Relaxed structures from a DFT study of an adatom of Ti on free-standing monolayer 2H-WSe2

They can include metastable forms and reference structures, such as a clean host or a free molecule. Learned potentials proposed many of the starting structures, and made any amorphous part.

A slab (Se162TiW81, charge +1, net moment 3 μB), relaxed in r2SCAN+rVV10:
244
Lattice="29.6926 0 0 -14.8463 25.7145 0 0 0 19" pbc="T T F"
Se 3.302 1.906 7.019
Se 6.597 1.908 7.003
Se 9.898 1.906 6.989
Se 13.197 1.906 6.983
Se 16.496 1.906 6.983
Se 19.795 1.907 6.988
Se 23.095 1.908 7.003
Se 26.39 1.906 7.019
Se -1.652 4.752 7.018
Se 1.651 4.751 7.018
Se 4.951 4.759 7.004
Se 8.25 4.763 6.99
Se 11.548 4.763 6.984
Se 14.846 4.763 6.982
Se 18.145 4.763 6.984
Se 21.443 4.763 6.99
Se 24.741 4.759 7.003
Se -3.301 7.616 6.994
Se 0 7.609 7.001
Se 3.3 7.616 6.994
Se 6.6 7.619 6.989
Se 9.899 7.619 6.984
Se 13.197 7.619 6.981
Se 16.495 7.619 6.981
Se 19.794 7.619 6.984
Se 23.093 7.619 6.989
Se -4.95 10.475 6.985
Se -1.649 10.472 6.988
Se 1.649 10.472 6.988
Se 4.95 10.475 6.985
Se 8.249 10.476 6.983
Se 11.548 10.476 6.982
Se 14.846 10.476 6.981
Se 18.145 10.476 6.982
Se 21.443 10.476 6.983
Se -6.599 13.333 6.982
Se -3.3 13.332 6.982
Se 0 13.331 6.983
Se 3.3 13.332 6.982
Se 6.599 13.333 6.982
Se 9.899 13.333 6.983
Se 13.197 13.332 6.984
Se 16.495 13.332 6.984
Se 19.794 13.333 6.983
Se -8.25 16.19 6.985
Se -4.95 16.191 6.982
Se -1.65 16.19 6.981
Se 1.65 16.19 6.981
Se 4.95 16.191 6.982
Se 8.25 16.19 6.985
Se 11.549 16.189 6.988
Se 14.846 16.188 6.99
Se 18.143 16.189 6.988
Se -9.901 19.048 6.994
Se -6.602 19.05 6.987
Se -3.301 19.049 6.983
Se 0 19.048 6.981
Se 3.301 19.049 6.983
Se 6.602 19.05 6.987
Se 9.901 19.048 6.994
Se 13.2 19.047 7.003
Se 16.492 19.047 7.003
Se -11.557 21.908 7.017
Se -8.257 21.909 7.001
Se -4.953 21.907 6.988
Se -1.651 21.906 6.982
Se 1.651 21.906 6.982
Se 4.953 21.907 6.987
Se 8.256 21.91 7.001
Se 11.556 21.908 7.017
Se 14.846 21.901 7.019
Se -9.906 24.768 7.017
Se -6.601 24.764 6.994
Se -3.3 24.764 6.985
Se 0 24.763 6.982
Se 3.3 24.764 6.985
Se 6.6 24.764 6.994
Se 9.905 24.768 7.018
Se 0 1.883 7.074
Se -13.215 24.772 7.074
Se 13.215 24.773 7.074
W 13.198 0.001 8.648
W 16.495 0.001 8.648
W 14.846 2.859 8.647
W 13.198 5.716 8.648
W 16.495 5.716 8.648
W 11.549 8.572 8.648
W 14.846 8.572 8.647
W 18.144 8.572 8.648
W -6.6 11.429 8.648
W -3.3 11.429 8.649
W 3.3 11.429 8.649
W 6.6 11.429 8.648
W 9.899 11.428 8.647
W 13.197 11.427 8.648
W 16.495 11.427 8.648
W 19.794 11.428 8.647
W -8.249 14.284 8.648
W -4.95 14.285 8.647
W -1.65 14.286 8.646
W 1.65 14.286 8.646
W 4.95 14.285 8.647
W 8.249 14.284 8.648
W -6.599 17.142 8.649
W -3.3 17.143 8.646
W 0 17.143 8.645
W 3.3 17.143 8.646
W 6.599 17.142 8.649
W -1.65 20.001 8.646
W 1.65 20.001 8.646
W 4.949 20 8.65
W -3.299 22.858 8.649
W 0 22.858 8.647
W 3.299 22.858 8.649
W 3.317 0.023 8.699
W 6.607 0.003 8.669
W 9.901 0.001 8.654
W 19.792 0.002 8.653
W 23.085 0.003 8.669
W 26.375 0.023 8.699
W 1.679 2.861 8.699
W 4.956 2.861 8.679
W 8.254 2.861 8.659
W 11.55 2.859 8.65
W 18.143 2.859 8.65
W 21.438 2.861 8.659
W 24.736 2.861 8.679
W 28.013 2.861 8.699
W 0 5.712 8.679
W 3.307 5.72 8.669
W 6.605 5.717 8.659
W 9.901 5.716 8.651
W 19.791 5.716 8.651
W 23.087 5.717 8.659
W 26.385 5.72 8.669
W -4.952 8.574 8.654
W -1.652 8.571 8.659
W 1.651 8.571 8.659
W 4.952 8.574 8.654
W 8.251 8.573 8.65
W 21.441 8.573 8.65
W 0 11.428 8.651
W 11.547 14.282 8.65
W 14.846 14.281 8.651
W 18.145 14.282 8.65
W 9.898 17.139 8.653
W 13.197 17.135 8.659
W 16.495 17.135 8.659
W 19.794 17.139 8.653
W -8.249 19.998 8.658
W -4.949 20.001 8.651
W 8.249 19.998 8.658
W 11.546 19.99 8.669
W 14.846 19.991 8.679
W 18.146 19.99 8.669
W 13.207 22.829 8.699
W 16.485 22.829 8.699
W -9.9 22.858 8.678
W -6.598 22.859 8.658
W 6.597 22.859 8.658
W 9.899 22.858 8.679
W -0.001 -0.001 8.764
Se 6.618 1.91 10.334
Se 9.907 1.907 10.319
Se 13.2 1.906 10.314
Se 16.493 1.906 10.314
Se 19.786 1.907 10.32
Se 23.074 1.91 10.334
Se -1.665 4.788 10.346
Se 1.664 4.788 10.346
Se 4.963 4.776 10.334
Se 8.258 4.767 10.322
Se 11.552 4.764 10.315
Se 14.846 4.763 10.313
Se 18.141 4.764 10.315
Se 21.435 4.767 10.322
Se 24.729 4.776 10.334
Se -3.306 7.631 10.326
Se 0 7.63 10.329
Se 3.306 7.631 10.326
Se 6.604 7.626 10.319
Se 9.902 7.622 10.315
Se 13.198 7.62 10.313
Se 16.494 7.62 10.313
Se 19.791 7.622 10.315
Se 23.088 7.626 10.319
Se -4.952 10.481 10.315
Se -1.651 10.482 10.318
Se 1.651 10.482 10.318
Se 4.952 10.481 10.315
Se 8.25 10.478 10.314
Se 11.548 10.476 10.313
Se 14.846 10.475 10.313
Se 18.144 10.476 10.313
Se 21.442 10.478 10.314
Se -6.598 13.333 10.313
Se -3.3 13.335 10.312
Se 0 13.336 10.312
Se 3.3 13.335 10.312
Se 6.598 13.333 10.313
Se 9.897 13.331 10.314
Se 13.196 13.328 10.315
Se 16.496 13.328 10.315
Se 19.796 13.331 10.314
Se -8.245 16.186 10.315
Se -4.948 16.189 10.312
Se -1.649 16.191 10.311
Se 1.649 16.191 10.311
Se 4.948 16.189 10.312
Se 8.245 16.186 10.315
Se 11.544 16.181 10.32
Se 14.846 16.179 10.322
Se 18.148 16.181 10.32
Se -9.89 19.035 10.326
Se -6.594 19.044 10.317
Se -3.297 19.047 10.312
Se 0 19.047 10.311
Se 3.297 19.047 10.312
Se 6.594 19.044 10.317
Se 9.89 19.036 10.326
Se 13.192 19.028 10.334
Se 16.5 19.028 10.334
Se -11.532 21.878 10.346
Se -8.238 21.899 10.329
Se -4.944 21.904 10.318
Se -1.648 21.904 10.312
Se 1.648 21.904 10.312
Se 4.943 21.903 10.317
Se 8.238 21.899 10.329
Se 11.531 21.878 10.346
Se -9.867 24.761 10.345
Se -6.585 24.761 10.326
Se -3.294 24.762 10.315
Se 0 24.762 10.313
Se 3.294 24.762 10.315
Se 6.584 24.761 10.326
Se 9.866 24.761 10.346
Se 3.327 1.92 10.37
Se 26.365 1.92 10.37
Se -0.001 1.989 10.384
Se 14.846 21.873 10.369
Se -13.124 24.719 10.383
Se 13.123 24.719 10.382
Ti 14.845 25.711 12.019

A slab (Se72TiW36, net moment 4 μB), relaxed in rev-vdW-DF2:
109
Lattice="19.8263 0 0 -9.9132 17.1701 0 0 0 19" pbc="T T F"
Se 3.302 1.907 7.033
Se 6.603 1.909 7.024
Se 9.914 1.907 7.014
Se 13.224 1.909 7.023
Se 16.525 1.907 7.03
Se -1.651 4.761 7.028
Se 1.652 4.761 7.029
Se 4.955 4.763 7.02
Se 8.26 4.766 7.011
Se 11.566 4.767 7.01
Se 14.872 4.764 7.018
Se -3.304 7.631 7.011
Se 0 7.626 7.017
Se 3.303 7.63 7.012
Se 6.608 7.627 7.009
Se 9.913 7.627 7.007
Se 13.218 7.629 7.008
Se -4.958 10.495 7.01
Se -1.653 10.496 7.012
Se 1.652 10.495 7.012
Se 4.957 10.494 7.011
Se 8.262 10.49 7.012
Se 11.563 10.491 7.012
Se 9.912 13.347 7.014
Se -6.616 13.359 7.024
Se -3.312 13.361 7.02
Se 0 13.358 7.015
Se 3.312 13.361 7.02
Se 6.616 13.36 7.025
Se -4.972 16.226 7.037
Se -1.655 16.218 7.017
Se 1.655 16.218 7.016
Se 4.973 16.225 7.036
Se 0.001 1.889 7.077
Se -8.289 16.229 7.083
Se 8.291 16.231 7.084
W 3.306 0.023 8.732
W 6.614 0.002 8.704
W 9.914 0.001 8.697
W 13.213 0.002 8.704
W 16.521 0.026 8.73
W 1.67 2.867 8.727
W 4.956 2.864 8.711
W 8.263 2.863 8.697
W 11.564 2.863 8.696
W 14.872 2.865 8.709
W 18.156 2.867 8.725
W -3.309 5.73 8.698
W 0 5.723 8.708
W 3.309 5.729 8.7
W 6.611 5.723 8.694
W 9.914 5.722 8.691
W 13.216 5.724 8.693
W -4.958 8.586 8.69
W -1.653 8.588 8.693
W 1.653 8.588 8.694
W 4.958 8.585 8.691
W 8.261 8.579 8.69
W 11.564 8.579 8.69
W -3.306 11.447 8.694
W 0 11.449 8.693
W 3.305 11.447 8.694
W 6.609 11.439 8.695
W 9.912 11.44 8.699
W 13.217 11.44 8.695
W -4.963 14.31 8.709
W -1.652 14.31 8.698
W 1.653 14.31 8.698
W 4.963 14.31 8.709
W 8.282 14.277 8.711
W 11.545 14.276 8.71
W 0.002 0.02 8.793
Se 3.317 1.921 10.422
Se 6.617 1.912 10.384
Se 9.914 1.909 10.378
Se 13.211 1.912 10.383
Se 16.51 1.922 10.42
Se -1.664 4.795 10.392
Se 1.664 4.795 10.393
Se 4.963 4.778 10.383
Se 8.264 4.772 10.376
Se 11.564 4.772 10.375
Se 14.864 4.779 10.382
Se -3.307 7.639 10.375
Se -0.001 7.64 10.378
Se 3.307 7.639 10.376
Se 6.61 7.631 10.373
Se 9.913 7.627 10.372
Se 13.217 7.631 10.373
Se -4.956 10.489 10.375
Se -1.652 10.495 10.375
Se 1.651 10.495 10.375
Se 4.955 10.489 10.375
Se 8.26 10.48 10.376
Se 11.565 10.48 10.375
Se -6.605 13.334 10.387
Se 6.605 13.334 10.386
Se 9.913 13.327 10.411
Se -3.303 13.352 10.38
Se 0 13.354 10.377
Se 3.303 13.352 10.38
Se -4.939 16.217 10.393
Se -1.646 16.215 10.382
Se 1.648 16.215 10.382
Se 4.941 16.218 10.392
Se -0.001 2.032 10.481
Se -8.208 16.164 10.452
Se 8.21 16.167 10.451
Ti 0.005 0.059 11.993

A slab (Se162TiW81, net moment 4 μB), relaxed in r2SCAN+rVV10:
244
Lattice="29.6926 0 0 -14.8463 25.7145 0 0 0 19" pbc="T T F"
Se 0.001 1.891 7.049
Se 3.299 1.903 7.013
Se 6.594 1.905 7
Se 9.895 1.904 6.988
Se 13.196 1.904 6.983
Se 16.497 1.904 6.983
Se 19.798 1.905 6.987
Se 23.099 1.905 6.999
Se 26.395 1.903 7.01
Se -1.651 4.754 7.003
Se 1.651 4.753 7.005
Se 4.949 4.757 6.996
Se 8.247 4.76 6.987
Se 11.547 4.76 6.982
Se 14.846 4.76 6.98
Se 18.146 4.76 6.982
Se 21.445 4.76 6.987
Se 24.744 4.758 6.994
Se -3.3 7.618 6.984
Se 0 7.612 6.99
Se 3.299 7.617 6.985
Se 6.598 7.617 6.982
Se 9.897 7.617 6.979
Se 13.197 7.617 6.978
Se 16.496 7.617 6.978
Se 19.795 7.617 6.979
Se 23.094 7.617 6.982
Se -4.949 10.476 6.978
Se -1.649 10.475 6.979
Se 1.649 10.474 6.979
Se 4.949 10.476 6.978
Se 8.248 10.475 6.977
Se 11.547 10.475 6.976
Se 14.846 10.474 6.976
Se 18.146 10.475 6.976
Se 21.445 10.475 6.977
Se -6.598 13.334 6.976
Se -3.299 13.334 6.976
Se 0 13.334 6.976
Se 3.299 13.334 6.976
Se 6.598 13.334 6.976
Se 9.897 13.333 6.976
Se 13.196 13.331 6.976
Se 16.496 13.331 6.976
Se 19.796 13.333 6.976
Se -8.248 16.191 6.978
Se -4.949 16.193 6.977
Se -1.65 16.192 6.977
Se 1.65 16.192 6.977
Se 4.949 16.193 6.977
Se 8.248 16.191 6.978
Se 11.546 16.189 6.978
Se 14.846 16.188 6.978
Se 18.146 16.189 6.978
Se -9.899 19.05 6.984
Se 9.898 19.049 6.984
Se 13.197 19.045 6.985
Se 16.494 19.046 6.985
Se -6.601 19.051 6.982
Se -3.301 19.051 6.98
Se 0 19.05 6.979
Se 3.301 19.051 6.98
Se 6.601 19.051 6.982
Se -11.552 21.909 6.998
Se -8.256 21.912 6.995
Se -4.953 21.909 6.986
Se -1.651 21.907 6.982
Se 1.651 21.907 6.982
Se 4.953 21.907 6.986
Se 8.256 21.911 6.994
Se 11.553 21.909 6.999
Se 14.845 21.899 6.991
Se -13.217 24.774 7.049
Se -9.911 24.771 7.014
Se -6.604 24.764 6.993
Se -3.302 24.763 6.985
Se 0 24.763 6.983
Se 3.302 24.763 6.985
Se 6.604 24.764 6.992
Se 9.912 24.771 7.013
Se 13.219 24.776 7.05
W 13.197 0 8.648
W 16.496 0 8.648
W 11.548 2.857 8.649
W 14.846 2.857 8.647
W 18.145 2.857 8.649
W 9.899 5.715 8.647
W 13.197 5.714 8.645
W 16.495 5.714 8.645
W 19.794 5.715 8.648
W -4.951 8.574 8.646
W -1.651 8.574 8.648
W 1.65 8.574 8.649
W 4.951 8.574 8.646
W 8.249 8.573 8.644
W 11.548 8.571 8.642
W 14.846 8.571 8.642
W 18.145 8.571 8.642
W 21.443 8.573 8.644
W -6.599 11.43 8.641
W -3.299 11.43 8.642
W 0 11.43 8.643
W 3.299 11.43 8.642
W 6.599 11.43 8.641
W 9.898 11.428 8.641
W 13.197 11.427 8.641
W 16.496 11.427 8.641
W 19.795 11.428 8.641
W -8.248 14.285 8.641
W -4.949 14.287 8.641
W -1.65 14.287 8.641
W 1.65 14.287 8.641
W 4.949 14.287 8.641
W 8.248 14.285 8.641
W 11.547 14.283 8.641
W 14.846 14.282 8.641
W 18.146 14.283 8.641
W -9.897 17.14 8.644
W -6.598 17.143 8.644
W -3.299 17.144 8.642
W 0 17.144 8.642
W 3.299 17.144 8.642
W 6.598 17.143 8.644
W 9.897 17.14 8.644
W 13.196 17.136 8.645
W 16.496 17.136 8.645
W -4.949 20.001 8.647
W -1.65 20.001 8.645
W 1.65 20.001 8.645
W 4.949 20.001 8.647
W -3.3 22.857 8.649
W 0 22.857 8.647
W 3.3 22.857 8.649
W 0.002 0.015 8.738
W 3.301 0.017 8.693
W 6.602 0.002 8.666
W 9.898 0 8.654
W 19.795 0 8.652
W 23.091 0.002 8.665
W 26.392 0.02 8.691
W 1.667 2.864 8.686
W 4.952 2.861 8.671
W 8.251 2.859 8.656
W 21.443 2.859 8.656
W 24.742 2.861 8.669
W 28.025 2.865 8.683
W -3.305 5.722 8.657
W 0 5.715 8.666
W 3.305 5.721 8.659
W 6.602 5.716 8.653
W 23.091 5.717 8.652
W -8.249 19.999 8.651
W 8.249 19.999 8.651
W 11.546 19.992 8.653
W 14.846 19.991 8.655
W 18.145 19.993 8.653
W 13.211 22.831 8.668
W 16.482 22.83 8.667
W -9.902 22.857 8.668
W -6.599 22.858 8.656
W 6.599 22.858 8.656
W 9.902 22.858 8.668
Se 6.609 1.909 10.33
Se 9.903 1.906 10.319
Se 13.198 1.905 10.313
Se 16.494 1.905 10.313
Se 19.791 1.906 10.317
Se 23.086 1.91 10.328
Se -1.662 4.788 10.334
Se 1.661 4.789 10.335
Se 4.957 4.773 10.326
Se 8.253 4.767 10.317
Se 11.549 4.764 10.312
Se 14.846 4.763 10.31
Se 18.143 4.764 10.312
Se 21.44 4.767 10.317
Se 24.736 4.773 10.325
Se -3.303 7.63 10.316
Se -0.001 7.63 10.318
Se 3.303 7.63 10.316
Se 6.601 7.625 10.312
Se 9.899 7.622 10.309
Se 13.197 7.62 10.308
Se 16.495 7.62 10.308
Se 19.793 7.622 10.309
Se 23.091 7.626 10.312
Se -4.95 10.481 10.308
Se -1.65 10.482 10.309
Se 1.65 10.482 10.309
Se 4.95 10.481 10.308
Se 8.249 10.478 10.307
Se 11.547 10.476 10.306
Se 14.846 10.476 10.306
Se 18.145 10.476 10.306
Se 21.444 10.478 10.307
Se -6.598 13.334 10.306
Se -3.299 13.335 10.306
Se 0 13.336 10.306
Se 3.299 13.335 10.306
Se 6.598 13.334 10.306
Se 9.897 13.332 10.306
Se 13.196 13.33 10.306
Se 16.496 13.33 10.306
Se 19.796 13.332 10.306
Se -8.247 16.188 10.308
Se -4.948 16.19 10.307
Se -1.649 16.191 10.306
Se 1.649 16.191 10.306
Se 4.948 16.19 10.307
Se 8.247 16.188 10.308
Se 11.546 16.185 10.308
Se 14.846 16.183 10.309
Se 18.147 16.185 10.308
Se -9.896 19.04 10.315
Se -6.597 19.045 10.312
Se -3.298 19.046 10.309
Se 0 19.047 10.308
Se 3.298 19.046 10.309
Se 6.597 19.045 10.312
Se 9.895 19.039 10.315
Se 13.195 19.033 10.316
Se 16.496 19.034 10.316
Se -11.544 21.885 10.329
Se -8.245 21.9 10.322
Se -4.946 21.902 10.316
Se -1.649 21.904 10.312
Se 1.649 21.904 10.312
Se 4.947 21.903 10.315
Se 8.245 21.9 10.322
Se 11.544 21.885 10.328
Se 14.847 21.877 10.345
Se -9.881 24.76 10.339
Se -6.591 24.761 10.324
Se -3.297 24.761 10.315
Se 0 24.761 10.313
Se 3.297 24.761 10.315
Se 6.592 24.761 10.324
Se 9.883 24.761 10.338
Se 3.314 1.918 10.361
Se 26.379 1.919 10.36
Se -0.001 2.018 10.412
Se -13.16 24.719 10.384
Se 13.162 24.721 10.383
Ti 0.005 0.051 12.024

A slab (Se72TiW36, charge -1, net moment 5 μB), relaxed in r2SCAN+rVV10:
109
Lattice="19.7951 0 0 -9.8975 17.143 0 0 0 19" pbc="T T F"
Se 3.304 1.906 6.948
Se 9.899 1.904 6.941
Se 16.494 1.906 6.947
Se 8.249 4.761 6.945
Se 11.549 4.761 6.945
Se -3.298 7.618 6.947
Se 0.002 7.613 6.947
Se 3.301 7.618 6.948
Se 6.6 7.618 6.942
Se 9.899 7.619 6.945
Se 13.199 7.618 6.941
Se -4.948 10.475 6.947
Se -1.649 10.475 6.948
Se 1.652 10.475 6.948
Se 4.951 10.475 6.948
Se -3.302 13.335 6.947
Se 0.002 13.333 6.948
Se 3.306 13.335 6.947
Se 9.899 13.329 6.948
Se -1.648 16.19 6.947
Se 1.652 16.19 6.947
Se 0.002 1.888 6.995
Se 6.598 1.906 6.95
Se 13.201 1.906 6.95
Se -1.647 4.754 6.96
Se 1.651 4.754 6.96
Se 4.951 4.758 6.95
Se 14.847 4.758 6.95
Se 8.253 10.476 6.95
Se 11.545 10.476 6.95
Se -6.602 13.336 6.96
Se 6.606 13.337 6.96
Se -8.259 16.197 6.995
Se -4.953 16.192 6.96
Se 4.957 16.192 6.96
Se 8.264 16.197 6.995
W 3.312 0.028 8.628
W 6.605 0.002 8.613
W 9.899 0.004 8.608
W 13.194 0.002 8.612
W 16.487 0.028 8.628
W 1.682 2.851 8.628
W 4.948 2.855 8.617
W 8.255 2.855 8.608
W 11.543 2.855 8.608
W 14.851 2.855 8.617
W 18.116 2.851 8.628
W 0.002 5.716 8.619
W 3.306 5.716 8.613
W 6.601 5.719 8.608
W 9.899 5.713 8.606
W 13.197 5.719 8.608
W 16.493 5.716 8.612
W -1.644 8.568 8.61
W 1.648 8.568 8.61
W 4.955 8.568 8.608
W 8.246 8.567 8.608
W 11.553 8.567 8.608
W 14.844 8.568 8.608
W -3.298 11.432 8.61
W 0.002 11.428 8.609
W 3.301 11.432 8.61
W 6.6 11.422 8.613
W 9.899 11.431 8.617
W 13.198 11.422 8.613
W -4.945 14.283 8.62
W -1.652 14.283 8.61
W 1.655 14.283 8.61
W 4.948 14.283 8.62
W 8.27 14.261 8.628
W 11.529 14.261 8.628
W 0.003 -0.002 8.674
Se 3.317 1.913 10.308
Se 6.607 1.908 10.275
Se 9.899 1.904 10.274
Se 13.192 1.908 10.274
Se 16.483 1.913 10.307
Se 0.001 1.953 10.317
Se -1.656 4.773 10.28
Se 1.659 4.773 10.28
Se 4.957 4.765 10.275
Se 8.251 4.762 10.269
Se 11.547 4.762 10.269
Se 14.841 4.765 10.274
Se -3.3 7.622 10.272
Se 0.002 7.622 10.278
Se 3.303 7.622 10.272
Se 6.6 7.618 10.274
Se 9.899 7.616 10.269
Se 13.198 7.618 10.274
Se -4.945 10.471 10.272
Se -1.648 10.475 10.27
Se 1.651 10.476 10.271
Se 4.948 10.471 10.272
Se 8.25 10.467 10.275
Se 11.549 10.467 10.275
Se -6.59 13.319 10.28
Se -3.294 13.331 10.278
Se 0.002 13.332 10.271
Se 3.298 13.331 10.278
Se 6.594 13.32 10.28
Se 9.899 13.314 10.308
Se -8.201 16.164 10.319
Se -4.932 16.19 10.28
Se -1.643 16.19 10.272
Se 1.647 16.19 10.272
Se 4.936 16.191 10.28
Se 8.207 16.166 10.317
Ti 0.002 -0.001 12.059

A slab (Se72TiW36, charge -1, net moment 5 μB), relaxed in rev-vdW-DF2:
109
Lattice="19.8263 0 0 -9.9132 17.1701 0 0 0 19" pbc="T T F"
Se 3.303 1.907 7.038
Se 6.602 1.909 7.035
Se 9.913 1.907 7.029
Se 13.223 1.908 7.035
Se 16.524 1.907 7.039
Se -1.651 4.758 7.043
Se 1.651 4.758 7.043
Se 4.954 4.764 7.035
Se 8.26 4.769 7.027
Se 11.566 4.769 7.027
Se 14.872 4.764 7.035
Se -3.303 7.63 7.03
Se 0 7.623 7.037
Se 3.303 7.63 7.031
Se 6.608 7.632 7.029
Se 9.913 7.633 7.027
Se 13.218 7.632 7.029
Se -4.957 10.495 7.03
Se -1.652 10.493 7.031
Se 1.652 10.493 7.031
Se 4.957 10.495 7.031
Se 8.265 10.498 7.035
Se 11.562 10.498 7.035
Se -6.618 13.362 7.043
Se -3.312 13.359 7.037
Se 0 13.355 7.031
Se 3.312 13.359 7.037
Se 6.619 13.362 7.044
Se 9.913 13.357 7.039
Se -4.968 16.221 7.043
Se -1.654 16.216 7.03
Se 1.654 16.216 7.031
Se 4.967 16.221 7.043
Se 0 1.883 7.09
Se -8.283 16.229 7.091
Se 8.282 16.229 7.09
W 3.313 0.02 8.735
W 6.613 0 8.715
W 9.913 0 8.71
W 13.213 -0.001 8.716
W 16.513 0.019 8.735
W 1.673 2.86 8.734
W 4.953 2.86 8.722
W 8.262 2.863 8.71
W 11.563 2.863 8.71
W 14.872 2.86 8.722
W 18.154 2.86 8.735
W -3.306 5.727 8.715
W 0 5.717 8.724
W 3.306 5.728 8.716
W 6.611 5.725 8.71
W 9.913 5.724 8.707
W 13.216 5.724 8.71
W -4.956 8.585 8.71
W -1.652 8.586 8.713
W 1.653 8.587 8.713
W 4.956 8.586 8.71
W 8.261 8.583 8.71
W 11.565 8.583 8.71
W -6.606 11.444 8.715
W -3.303 11.446 8.713
W 0 11.447 8.712
W 3.304 11.446 8.713
W 6.606 11.444 8.716
W 9.913 11.45 8.722
W -4.962 14.311 8.724
W -1.651 14.308 8.713
W 1.651 14.309 8.713
W 4.962 14.312 8.725
W 8.273 14.292 8.735
W 11.553 14.292 8.735
W -0.001 0 8.792
Se 3.313 1.913 10.433
Se 6.614 1.91 10.396
Se 9.913 1.909 10.391
Se 13.212 1.91 10.396
Se 16.513 1.913 10.432
Se -1.662 4.782 10.408
Se 1.662 4.782 10.408
Se 4.961 4.773 10.396
Se 8.262 4.771 10.39
Se 11.564 4.771 10.39
Se 14.865 4.773 10.396
Se -3.306 7.636 10.395
Se 0 7.633 10.395
Se 3.306 7.636 10.395
Se 6.609 7.631 10.391
Se 9.913 7.63 10.39
Se 13.217 7.631 10.391
Se -4.953 10.49 10.394
Se -1.651 10.494 10.394
Se 1.651 10.494 10.394
Se 4.954 10.49 10.395
Se 8.261 10.488 10.396
Se 11.566 10.488 10.396
Se -6.603 13.34 10.408
Se 6.603 13.34 10.408
Se 9.913 13.345 10.432
Se -3.303 13.354 10.395
Se 0 13.354 10.394
Se 3.303 13.354 10.396
Se -4.941 16.219 10.408
Se -1.648 16.216 10.395
Se 1.648 16.216 10.395
Se 4.941 16.219 10.408
Se 0 1.997 10.502
Se -8.183 16.172 10.503
Se 8.184 16.172 10.502
Ti 0.001 0 11.973
